Relaxed surfaces of Pd2MgSn (Fm-3m)

Miller indices refer to the conventional cell with roughly a = 6.4 Å. A slab's termination, or an adsorbate's site, needn't be the most stable one. Unless it was free, the lattice is the bulk crystal's, which may come from another functional.

A (110) slab (7 Mg, 14 Pd and 7 Sn atoms), relaxed in r2SCAN:
28
Lattice="4.5541 0 0 0 6.4405 0 0 0 27.9823" pbc="T T F"
Sn 0 0 7.043
Mg 0 3.22 7.116
Pd 2.277 1.515 7.332
Pd 2.277 4.925 7.332
Pd 0 1.59 9.435
Sn 2.277 3.22 9.403
Pd 0 4.85 9.435
Mg 2.277 0 9.501
Sn 0 0 11.723
Pd 2.277 1.627 11.719
Mg 0 3.22 11.696
Pd 2.277 4.814 11.719
Mg 2.277 0 13.991
Pd 0 1.619 13.991
Sn 2.277 3.22 13.991
Pd 0 4.821 13.991
Sn 0 0 16.26
Pd 2.277 1.627 16.263
Mg 0 3.22 16.287
Pd 2.277 4.814 16.263
Mg 2.277 0 18.481
Pd 0 1.59 18.547
Pd 0 4.85 18.547
Sn 2.277 3.22 18.579
Pd 2.277 1.515 20.65
Pd 2.277 4.925 20.65
Sn 0 0 20.939
Mg 0 3.22 20.866

A (331) slab (14 Mg, 28 Pd and 14 Sn atoms), relaxed in r2SCAN:
56
Lattice="9.1082 0 0 2.2771 9.9254 0 0 0 24.6628" pbc="T T F"
Mg 4.561 3.012 7.447
Sn 6.836 9.791 7.811
Pd 2.359 1.385 7.876
Pd 6.76 1.37 7.888
Sn 2.281 9.907 7.928
Mg 2.297 6.788 8.535
Mg 6.823 6.792 8.532
Pd 4.542 8.44 8.454
Pd 9.128 8.428 8.469
Pd 4.566 5.253 9.044
Sn 6.902 3.741 9.141
Sn 2.224 3.737 9.172
Pd 9.118 5.341 9.169
Pd 9.111 2.155 9.65
Pd 4.548 1.961 9.879
Mg 2.268 0.501 10.289
Mg 6.835 0.49 10.301
Pd 2.286 8.808 10.535
Pd 6.82 8.849 10.518
Sn 4.555 7.304 10.867
Sn 9.106 7.332 10.91
Pd 2.28 5.764 11.239
Pd 6.827 5.763 11.191
Mg 4.549 4.182 11.513
Mg 9.112 4.192 11.569
Pd 2.28 2.739 11.833
Pd 6.827 2.742 11.794
Sn 9.108 1.086 12.243
Sn 4.554 1.004 12.42
Pd 4.551 9.276 12.83
Pd 9.112 9.273 12.869
Mg 2.282 7.833 13.15
Mg 6.827 7.823 13.094
Pd 4.551 6.251 13.424
Pd 9.112 6.252 13.472
Sn 2.276 4.711 13.796
Sn 6.833 4.683 13.753
Pd 4.545 3.207 14.128
Pd 9.12 3.166 14.145
Mg 2.286 1.588 14.374
Mg 6.827 1.599 14.362
Pd 9.114 0.128 14.784
Pd 6.828 9.86 15.013
Pd 6.822 6.674 15.494
Sn 4.607 8.278 15.491
Sn 9.038 8.274 15.522
Pd 2.265 6.762 15.618
Mg 4.534 5.227 16.128
Mg 9.117 5.223 16.131
Pd 2.289 3.575 16.209
Pd 6.812 3.587 16.194
Sn 4.55 2.108 16.735
Pd 2.195 0.705 16.787
Pd 6.902 0.72 16.774
Sn 9.103 2.224 16.851
Mg 2.27 9.003 17.215

A (111) slab (8 Mg, 16 Pd and 8 Sn atoms), relaxed in r2SCAN:
32
Lattice="4.5541 0 0 0 7.8879 0 0 0 29.1936" pbc="T T F"
Mg 0 2.606 7.389
Pd 2.277 1.381 8.302
Pd 0 5.217 8.389
Sn 2.277 3.98 8.923
Sn 0 7.862 8.884
Pd 2.277 6.6 9.86
Pd 0 2.622 10.065
Mg 2.277 1.311 10.919
Mg 0 5.264 10.958
Pd 0 7.883 11.734
Pd 2.277 3.943 11.763
Sn 2.277 6.571 12.693
Sn 0 2.628 12.776
Pd 2.277 1.302 13.67
Pd 0 5.265 13.705
Mg 2.277 3.948 14.603
Mg 0 7.884 14.59
Pd 0 2.642 15.523
Pd 2.277 6.567 15.489
Sn 2.277 1.316 16.418
Sn 0 5.261 16.501
Pd 0 0.001 17.43
Pd 2.277 3.949 17.46
Mg 2.277 6.568 18.236
Mg 0 2.632 18.275
Pd 2.277 1.322 19.129
Pd 0 5.231 19.333
Sn 2.277 3.97 20.309
Sn 0 7.852 20.271
Pd 2.277 6.615 20.805
Pd 0 2.563 20.892
Mg 2.277 1.338 21.805

A (211) slab (8 Mg, 16 Pd and 8 Sn atoms), relaxed in r2SCAN:
32
Lattice="4.5541 0 0 0 11.1552 0 0 0 23.5226" pbc="T T F"
Sn 0 7.477 7.203
Mg 0 1.804 7.254
Pd 0 10.211 7.422
Pd 0 4.771 7.483
Sn 2.277 3.676 8.275
Mg 2.277 9.27 8.376
Pd 2.277 0.905 8.495
Pd 2.277 6.465 8.473
Pd 0 2.802 9.819
Sn 0 11.146 9.842
Mg 0 5.606 9.905
Pd 0 8.346 9.898
Mg 2.277 1.823 11.046
Pd 2.277 4.512 10.993
Sn 2.277 7.372 11.073
Pd 2.277 10.177 11.089
Pd 0 0.978 12.433
Sn 0 3.783 12.45
Pd 0 6.643 12.529
Mg 0 9.332 12.476
Pd 2.277 2.809 13.625
Mg 2.277 5.55 13.617
Sn 2.277 0.009 13.681
Pd 2.277 8.353 13.704
Pd 0 10.25 15.028
Mg 0 1.885 15.146
Pd 0 4.69 15.05
Sn 0 7.48 15.248
Pd 2.277 6.384 16.039
Pd 2.277 0.944 16.1
Sn 2.277 3.678 16.32
Mg 2.277 9.351 16.268
